Relaxed crystal structures

Mg3In2S6 (P-3m1), relaxed in r2SCAN:
{"group": "P-3m1", "cell": {"a": 3.824, "c": 18.986}, "sites": [["Mg", "1a", 0, 0, 0], ["S", "2d", "1/3", "2/3", 0.0775], ["Mg", "2d", "2/3", "1/3", 0.1565], ["S", "2c", 0, 0, 0.2248], ["In", "2c", 0, 0, 0.3499], ["S", "2d", "1/3", "2/3", 0.4116]]}
